Relaxed structures from a DFT study of the reaction Sn (second layer) + Si (top layer) → Sn (top layer) + Si (second layer) (direct exchange between the top two layers; the two bonded atoms swap places directly, with no adatom or vacancy to help) on H-covered Si(001)-2×1, strained by +3.0% in its plane

They can include metastable forms and reference structures, such as a clean host or a free molecule. Learned potentials proposed many of the starting structures, and made any amorphous part.

A slab (H48Si111Sn), relaxed in r2SCAN+rVV10 with the first 64 atoms held:
160
Lattice="15.836 0 0 0 15.836 0 0 0 22.5" pbc="T T F"
H 1.98 0.826 6
H 5.939 0.826 6
H 9.898 0.826 6
H 13.857 0.826 6
H 1.98 3.134 6
H 5.939 3.134 6
H 9.898 3.134 6
H 13.857 3.134 6
H 1.98 4.785 6
H 5.939 4.785 6
H 9.898 4.785 6
H 13.857 4.785 6
H 1.98 7.093 6
H 5.939 7.093 6
H 9.898 7.093 6
H 13.857 7.093 6
H 1.98 8.743 6
H 5.939 8.743 6
H 9.898 8.743 6
H 13.857 8.743 6
H 1.98 11.052 6
H 5.939 11.052 6
H 9.898 11.052 6
H 13.857 11.052 6
H 1.98 12.703 6
H 5.939 12.703 6
H 9.898 12.703 6
H 13.857 12.703 6
H 1.98 15.011 6
H 5.939 15.011 6
H 9.898 15.011 6
H 13.857 15.011 6
Si 1.98 1.98 6.943
Si 5.939 1.98 6.943
Si 9.898 1.98 6.943
Si 13.857 1.98 6.943
Si 1.98 5.939 6.943
Si 5.939 5.939 6.943
Si 9.898 5.939 6.943
Si 13.857 5.939 6.943
Si 1.98 9.898 6.943
Si 5.939 9.898 6.943
Si 9.898 9.898 6.943
Si 13.857 9.898 6.943
Si 1.98 13.857 6.943
Si 5.939 13.857 6.943
Si 9.898 13.857 6.943
Si 13.857 13.857 6.943
Si 0 1.98 8.273
Si 3.959 1.98 8.273
Si 7.918 1.98 8.273
Si 11.877 1.98 8.273
Si 0 5.939 8.273
Si 3.959 5.939 8.273
Si 7.918 5.939 8.273
Si 11.877 5.939 8.273
Si 0 9.898 8.273
Si 3.959 9.898 8.273
Si 7.918 9.898 8.273
Si 11.877 9.898 8.273
Si 0 13.857 8.273
Si 3.959 13.857 8.273
Si 7.918 13.857 8.273
Si 11.877 13.857 8.273
Si 3.991 0 9.599
Si 7.885 0 9.599
Si 11.914 0 9.597
Si 15.804 0 9.599
Si 3.989 3.956 9.596
Si 7.889 3.96 9.604
Si 11.91 3.959 9.601
Si 15.805 3.958 9.597
Si 3.994 7.918 9.605
Si 7.885 7.918 9.605
Si 11.902 7.918 9.609
Si 15.801 7.918 9.601
Si 3.989 11.88 9.596
Si 7.889 11.876 9.604
Si 11.91 11.877 9.601
Si 15.805 11.878 9.598
Si 1.98 0 10.834
Si 9.902 0 10.826
Si 1.979 3.958 10.834
Si 9.902 3.967 10.845
Si 1.978 7.918 10.835
Si 1.979 11.878 10.833
Si 9.902 11.869 10.845
Si 9.888 7.918 10.856
Si 5.936 0 11.017
Si 13.859 0 11.019
Si 5.933 3.951 11.012
Si 13.86 3.955 11.015
Si 5.942 7.918 11.03
Si 13.854 7.918 11.024
Si 5.933 11.885 11.012
Si 13.86 11.881 11.015
Si 1.98 1.979 12.113
Si 9.902 1.976 12.107
Si 1.977 5.937 12.111
Si 9.891 5.941 12.143
Si 1.977 9.899 12.111
Si 9.891 9.894 12.144
Si 1.98 13.857 12.112
Si 9.902 13.86 12.107
Si 5.937 1.975 12.397
Si 13.86 1.978 12.396
Si 5.925 5.921 12.393
Si 13.86 5.929 12.393
Si 5.925 9.915 12.393
Si 13.86 9.907 12.393
Si 5.937 13.861 12.397
Si 13.86 13.858 12.396
Si 0.13 1.979 13.594
Si 3.829 1.979 13.596
Si 8.05 1.953 13.585
Si 11.752 1.976 13.591
Si 8.015 5.84 13.596
Si 0.129 5.936 13.593
Si 3.824 5.935 13.595
Si 11.765 5.933 13.605
Si 0.129 9.9 13.594
Si 3.824 9.902 13.595
Si 11.765 9.904 13.606
Si 8.015 9.996 13.596
Si 0.13 13.857 13.594
Si 3.829 13.858 13.595
Si 8.05 13.884 13.585
Si 11.752 13.86 13.591
Si 0.768 0 14.77
Si 3.19 0 14.771
Si 8.693 0 14.768
Si 11.114 0 14.77
Si 8.688 3.9 14.771
Si 11.112 3.948 14.773
Si 0.766 3.958 14.77
Si 3.188 3.957 14.772
Si 0.767 7.918 14.766
Si 3.19 7.918 14.767
Si 11.294 7.918 14.833
Si 0.767 11.879 14.771
Si 3.188 11.88 14.772
Si 8.687 11.937 14.772
Si 11.111 11.888 14.774
Sn 8.661 7.918 15.01
H 0.275 0 16.18
H 3.682 0 16.181
H 8.192 0 16.175
H 11.608 0.001 16.18
H 8.192 3.908 16.181
H 11.6 3.939 16.185
H 0.272 3.957 16.18
H 3.681 3.959 16.182
H 0.277 7.918 16.177
H 3.681 7.919 16.178
H 11.936 7.918 16.181
H 0.273 11.879 16.181
H 3.682 11.878 16.182
H 8.191 11.928 16.181
H 11.599 11.898 16.186
H 8.08 7.918 16.628

A slab (H48Si111Sn), relaxed in r2SCAN+rVV10 with the first 64 atoms held:
160
Lattice="15.836 0 0 0 15.836 0 0 0 22.5" pbc="T T F"
H 1.98 0.826 6
H 5.939 0.826 6
H 9.898 0.826 6
H 13.857 0.826 6
H 1.98 3.134 6
H 5.939 3.134 6
H 9.898 3.134 6
H 13.857 3.134 6
H 1.98 4.785 6
H 5.939 4.785 6
H 9.898 4.785 6
H 13.857 4.785 6
H 1.98 7.093 6
H 5.939 7.093 6
H 9.898 7.093 6
H 13.857 7.093 6
H 1.98 8.743 6
H 5.939 8.743 6
H 9.898 8.743 6
H 13.857 8.743 6
H 1.98 11.052 6
H 5.939 11.052 6
H 9.898 11.052 6
H 13.857 11.052 6
H 1.98 12.703 6
H 5.939 12.703 6
H 9.898 12.703 6
H 13.857 12.703 6
H 1.98 15.011 6
H 5.939 15.011 6
H 9.898 15.011 6
H 13.857 15.011 6
Si 1.98 1.98 6.943
Si 5.939 1.98 6.943
Si 9.898 1.98 6.943
Si 13.857 1.98 6.943
Si 1.98 5.939 6.943
Si 5.939 5.939 6.943
Si 9.898 5.939 6.943
Si 13.857 5.939 6.943
Si 1.98 9.898 6.943
Si 5.939 9.898 6.943
Si 9.898 9.898 6.943
Si 13.857 9.898 6.943
Si 1.98 13.857 6.943
Si 5.939 13.857 6.943
Si 9.898 13.857 6.943
Si 13.857 13.857 6.943
Si 0 1.98 8.273
Si 3.959 1.98 8.273
Si 7.918 1.98 8.273
Si 11.877 1.98 8.273
Si 0 5.939 8.273
Si 3.959 5.939 8.273
Si 7.918 5.939 8.273
Si 11.877 5.939 8.273
Si 0 9.898 8.273
Si 3.959 9.898 8.273
Si 7.918 9.898 8.273
Si 11.877 9.898 8.273
Si 0 13.857 8.273
Si 3.959 13.857 8.273
Si 7.918 13.857 8.273
Si 11.877 13.857 8.273
Si 7.889 0.001 9.604
Si 11.91 0 9.601
Si 15.805 -0.001 9.598
Si 3.994 3.959 9.605
Si 7.885 3.959 9.605
Si 11.902 3.959 9.609
Si 15.801 3.959 9.601
Si 3.989 7.921 9.596
Si 7.889 7.917 9.604
Si 11.91 7.918 9.601
Si 15.805 7.919 9.598
Si 3.991 11.877 9.599
Si 7.885 11.877 9.599
Si 11.914 11.877 9.597
Si 15.804 11.877 9.599
Si 3.989 15.833 9.596
Si 1.979 -0.001 10.833
Si 9.902 0.008 10.845
Si 1.978 3.959 10.835
Si 1.979 7.919 10.833
Si 9.902 7.91 10.845
Si 1.98 11.877 10.834
Si 9.902 11.877 10.826
Si 9.888 3.959 10.856
Si 5.942 3.959 11.03
Si 13.854 3.959 11.024
Si 5.933 7.926 11.012
Si 13.86 7.922 11.015
Si 5.936 11.877 11.017
Si 13.859 11.877 11.019
Si 5.933 15.828 11.012
Si 13.86 15.832 11.015
Si 1.977 1.978 12.111
Si 9.891 1.983 12.143
Si 1.977 5.94 12.111
Si 9.891 5.936 12.143
Si 1.98 9.898 12.112
Si 9.902 9.901 12.107
Si 1.98 13.856 12.112
Si 9.902 13.853 12.107
Si 5.925 1.962 12.393
Si 13.86 1.97 12.393
Si 13.86 5.948 12.393
Si 5.925 5.956 12.393
Si 5.937 9.902 12.397
Si 13.859 9.899 12.396
Si 5.937 13.852 12.397
Si 13.86 13.855 12.396
Si 8.015 1.881 13.596
Si 0.129 1.977 13.594
Si 3.824 1.976 13.595
Si 11.765 1.974 13.606
Si 0.129 5.941 13.593
Si 3.824 5.943 13.595
Si 11.765 5.945 13.605
Si 8.015 6.037 13.596
Si 0.13 9.898 13.594
Si 3.829 9.898 13.595
Si 8.05 9.924 13.585
Si 11.752 9.902 13.591
Si 8.05 13.829 13.585
Si 0.13 13.856 13.594
Si 3.829 13.855 13.595
Si 11.752 13.853 13.591
Si 0.766 3.959 14.766
Si 3.19 3.959 14.767
Si 11.294 3.959 14.833
Si 0.766 7.92 14.77
Si 3.188 7.921 14.772
Si 11.111 7.93 14.773
Si 8.688 7.977 14.771
Si 0.768 11.877 14.77
Si 3.19 11.877 14.771
Si 8.693 11.877 14.768
Si 11.113 11.877 14.77
Si 0.767 15.834 14.77
Si 3.188 15.833 14.772
Si 8.687 15.777 14.772
Si 11.111 15.825 14.774
Sn 8.661 3.959 15.011
H 3.681 -0.001 16.181
H 0.276 3.959 16.177
H 3.681 3.959 16.177
H 11.936 3.96 16.181
H 0.272 7.919 16.18
H 3.681 7.919 16.182
H 11.6 7.939 16.185
H 8.192 7.968 16.18
H 0.275 11.877 16.18
H 3.683 11.877 16.181
H 8.192 11.877 16.175
H 11.608 11.877 16.18
H 0.273 15.834 16.18
H 8.191 15.784 16.181
H 11.599 15.816 16.186
H 8.078 3.96 16.628

A slab (H48Si111Sn), relaxed in r2SCAN+rVV10 with the first 64 atoms held:
160
Lattice="15.836 0 0 0 15.836 0 0 0 22.5" pbc="T T F"
H 1.98 0.826 6
H 5.939 0.826 6
H 9.898 0.826 6
H 13.857 0.826 6
H 1.98 3.134 6
H 5.939 3.134 6
H 9.898 3.134 6
H 13.857 3.134 6
H 1.98 4.785 6
H 5.939 4.785 6
H 9.898 4.785 6
H 13.857 4.785 6
H 1.98 7.093 6
H 5.939 7.093 6
H 9.898 7.093 6
H 13.857 7.093 6
H 1.98 8.743 6
H 5.939 8.743 6
H 9.898 8.743 6
H 13.857 8.743 6
H 1.98 11.052 6
H 5.939 11.052 6
H 9.898 11.052 6
H 13.857 11.052 6
H 1.98 12.703 6
H 5.939 12.703 6
H 9.898 12.703 6
H 13.857 12.703 6
H 1.98 15.011 6
H 5.939 15.011 6
H 9.898 15.011 6
H 13.857 15.011 6
Si 1.98 1.98 6.943
Si 5.939 1.98 6.943
Si 9.898 1.98 6.943
Si 13.857 1.98 6.943
Si 1.98 5.939 6.943
Si 5.939 5.939 6.943
Si 9.898 5.939 6.943
Si 13.857 5.939 6.943
Si 1.98 9.898 6.943
Si 5.939 9.898 6.943
Si 9.898 9.898 6.943
Si 13.857 9.898 6.943
Si 1.98 13.857 6.943
Si 5.939 13.857 6.943
Si 9.898 13.857 6.943
Si 13.857 13.857 6.943
Si 0 1.98 8.273
Si 3.959 1.98 8.273
Si 7.918 1.98 8.273
Si 11.877 1.98 8.273
Si 0 5.939 8.273
Si 3.959 5.939 8.273
Si 7.918 5.939 8.273
Si 11.877 5.939 8.273
Si 0 9.898 8.273
Si 3.959 9.898 8.273
Si 7.918 9.898 8.273
Si 11.877 9.898 8.273
Si 0 13.857 8.273
Si 3.959 13.857 8.273
Si 7.918 13.857 8.273
Si 11.877 13.857 8.273
Si 3.997 0.001 9.603
Si 7.889 0.001 9.603
Si 11.914 0 9.597
Si 15.809 -0.001 9.597
Si 3.982 3.954 9.596
Si 7.885 3.963 9.609
Si 11.907 3.956 9.6
Si 15.796 3.958 9.599
Si 3.982 7.923 9.596
Si 7.885 7.914 9.609
Si 11.908 7.921 9.6
Si 15.796 7.919 9.599
Si 3.997 11.876 9.603
Si 7.889 11.876 9.603
Si 11.914 11.877 9.597
Si 15.809 11.878 9.597
Si 1.984 0 10.835
Si 9.905 0.004 10.834
Si 1.969 3.956 10.832
Si 9.903 3.961 10.845
Si 1.969 7.921 10.832
Si 9.903 7.916 10.845
Si 1.984 11.877 10.835
Si 9.905 11.874 10.834
Si 5.944 0.004 11.029
Si 5.921 3.95 11.017
Si 13.852 3.96 11.024
Si 5.921 7.927 11.017
Si 13.852 7.917 11.024
Si 5.944 11.873 11.029
Si 13.864 11.881 11.011
Si 13.864 15.832 11.011
Si 1.982 1.979 12.114
Si 9.912 1.979 12.122
Si 1.926 5.938 12.103
Si 9.951 5.939 12.119
Si 1.982 9.898 12.114
Si 9.912 9.898 12.122
Si 1.986 13.856 12.114
Si 9.907 13.857 12.106
Si 5.946 1.983 12.419
Si 13.868 1.97 12.387
Si 5.792 5.938 12.358
Si 13.845 5.939 12.411
Si 5.947 9.894 12.42
Si 13.868 9.907 12.387
Si 5.944 13.856 12.403
Si 13.866 13.857 12.391
Si 8.072 1.937 13.615
Si 0.129 1.974 13.591
Si 3.827 1.981 13.603
Si 11.776 1.964 13.59
Si 0.103 5.938 13.602
Si 3.747 5.938 13.585
Si 11.757 5.939 13.627
Si 0.129 9.903 13.591
Si 3.827 9.897 13.603
Si 8.072 9.941 13.615
Si 11.776 9.913 13.59
Si 0.134 13.857 13.593
Si 3.833 13.856 13.599
Si 8.058 13.856 13.587
Si 11.761 13.857 13.585
Sn 7.965 5.939 13.79
Si 3.19 -0.001 14.774
Si 11.182 3.923 14.804
Si 0.746 3.954 14.772
Si 3.165 3.956 14.773
Si 0.746 7.923 14.771
Si 3.165 7.921 14.773
Si 11.181 7.954 14.804
Si 0.768 11.879 14.771
Si 3.19 11.878 14.775
Si 8.707 11.909 14.77
Si 11.128 11.887 14.769
Si 0.768 15.834 14.771
Si 8.706 15.804 14.77
Si 11.128 15.826 14.769
Si 8.778 3.769 14.943
Si 8.778 8.108 14.943
H 3.68 -0.001 16.185
H 0.247 3.949 16.18
H 11.747 3.917 16.187
H 3.665 3.979 16.181
H 0.248 7.928 16.18
H 3.665 7.899 16.18
H 11.746 7.961 16.187
H 0.272 11.879 16.18
H 3.68 11.878 16.186
H 8.211 11.902 16.179
H 11.625 11.891 16.177
H 0.273 15.833 16.18
H 8.211 15.811 16.179
H 11.625 15.823 16.177
H 8.354 3.649 16.369
H 8.353 8.227 16.369
